Relaxed structures: Ra2IrNiO6

One point defect at a time was put into Ra2IrNiO6: O vacancy; Ni interstitial. The perfect cell has 30 atoms. Its lattice was held, and the atoms relaxed.

A neutral O vacancy in Ra2IrNiO6 (Fm-3m), 30-atom cell, spin-polarized, relaxed in r2SCAN:
{"group": "Fmm2", "cell": {"a": 8.16, "b": 24.481, "c": 8.16}, "sites": [["Ir", "4a", 0, 0, 0.8304], ["Ir", "8c", 0, 0.1661, 0.3317], ["Ni", "4a", 0, 0, 0.3506], ["Ni", "8c", 0, 0.1668, 0.836], ["O", "4a", 0, 0, 0.5814], ["O", "8c", 0, 0.0788, 0.8419], ["O", "8c", 0, 0.085, 0.3263], ["O", "8c", 0, 0.1648, 0.5738], ["O", "8c", 0, 0.1666, 0.0914], ["O", "8c", 0, 0.2463, 0.3341], ["O", "8d", 0.246, 0, 0.8303], ["O", "16e", 0.2405, 0.1661, 0.3328], ["Ra", "8b", 0.25, 0.25, 0.0834], ["Ra", "16e", 0.2463, 0.084, 0.5833]]}

A neutral O vacancy in Ra2IrNiO6 (Fm-3m), 30-atom cell, spin-polarized, relaxed in PBEsol:
{"group": "Fmm2", "cell": {"a": 8.079, "b": 24.237, "c": 8.079}, "sites": [["Ir", "4a", 0, 0, 0.8253], ["Ir", "8c", 0, 0.1659, 0.3315], ["Ni", "4a", 0, 0, 0.3486], ["Ni", "8c", 0, 0.1673, 0.8347], ["O", "4a", 0, 0, 0.5836], ["O", "8c", 0, 0.0797, 0.8441], ["O", "8c", 0, 0.0832, 0.3239], ["O", "8c", 0, 0.1643, 0.5761], ["O", "8c", 0, 0.1666, 0.0889], ["O", "8c", 0, 0.2467, 0.3348], ["O", "8d", 0.2449, 0, 0.834], ["O", "16e", 0.2431, 0.166, 0.3328], ["Ra", "8b", 0.25, 0.25, 0.0833], ["Ra", "16e", 0.2469, 0.0851, 0.5833]]}

A neutral Ni interstitial in Ra2IrNiO6 (Fm-3m), 30-atom cell, spin-polarized, relaxed in r2SCAN:
{"group": "C2/m", "cell": {"a": 8.16, "b": 8.16, "c": 12.903, "beta": 108.43}, "sites": [["Ir", "2d", 0, 0.5, 0.5], ["Ir", "4i", 0.1609, 0, 0.8276], ["Ni", "2a", 0, 0, 0], ["Ni", "2c", 0, 0, 0.5], ["Ni", "4i", 0.1618, 0.5, 0.8235], ["O", "4h", 0, 0.2603, 0.5], ["O", "4i", 0.0755, 0, 0.6671], ["O", "4i", 0.0762, 0, 0.1517], ["O", "4i", 0.0855, 0.5, 0.6594], ["O", "4i", 0.094, 0.5, 0.178], ["O", "4i", 0.2246, 0, 0.9984], ["O", "4i", 0.2379, 0.5, 0.4971], ["O", "8j", 0.1639, 0.2371, 0.8331], ["Ra", "4g", 0, 0.3042, 0], ["Ra", "8j", 0.1688, 0.2509, 0.3356]]}

A neutral Ni interstitial in Ra2IrNiO6 (Fm-3m), 30-atom cell, spin-polarized, relaxed in PBEsol:
{"group": "C2/m", "cell": {"a": 8.079, "b": 8.079, "c": 12.774, "beta": 108.43}, "sites": [["Ir", "2d", 0, 0.5, 0.5], ["Ir", "4i", 0.1598, 0, 0.8262], ["Ni", "2a", 0, 0, 0], ["Ni", "2c", 0, 0, 0.5], ["Ni", "4i", 0.1588, 0.5, 0.8207], ["O", "4h", 0, 0.2571, 0.5], ["O", "4i", 0.0703, 0, 0.6656], ["O", "4i", 0.0772, 0, 0.1521], ["O", "4i", 0.0871, 0.5, 0.6605], ["O", "4i", 0.0951, 0.5, 0.1777], ["O", "4i", 0.2245, 0, 0.9959], ["O", "4i", 0.2408, 0.5, 0.496], ["O", "8j", 0.1633, 0.2415, 0.8324], ["Ra", "4g", 0, 0.3045, 0], ["Ra", "8j", 0.1701, 0.2512, 0.3366]]}
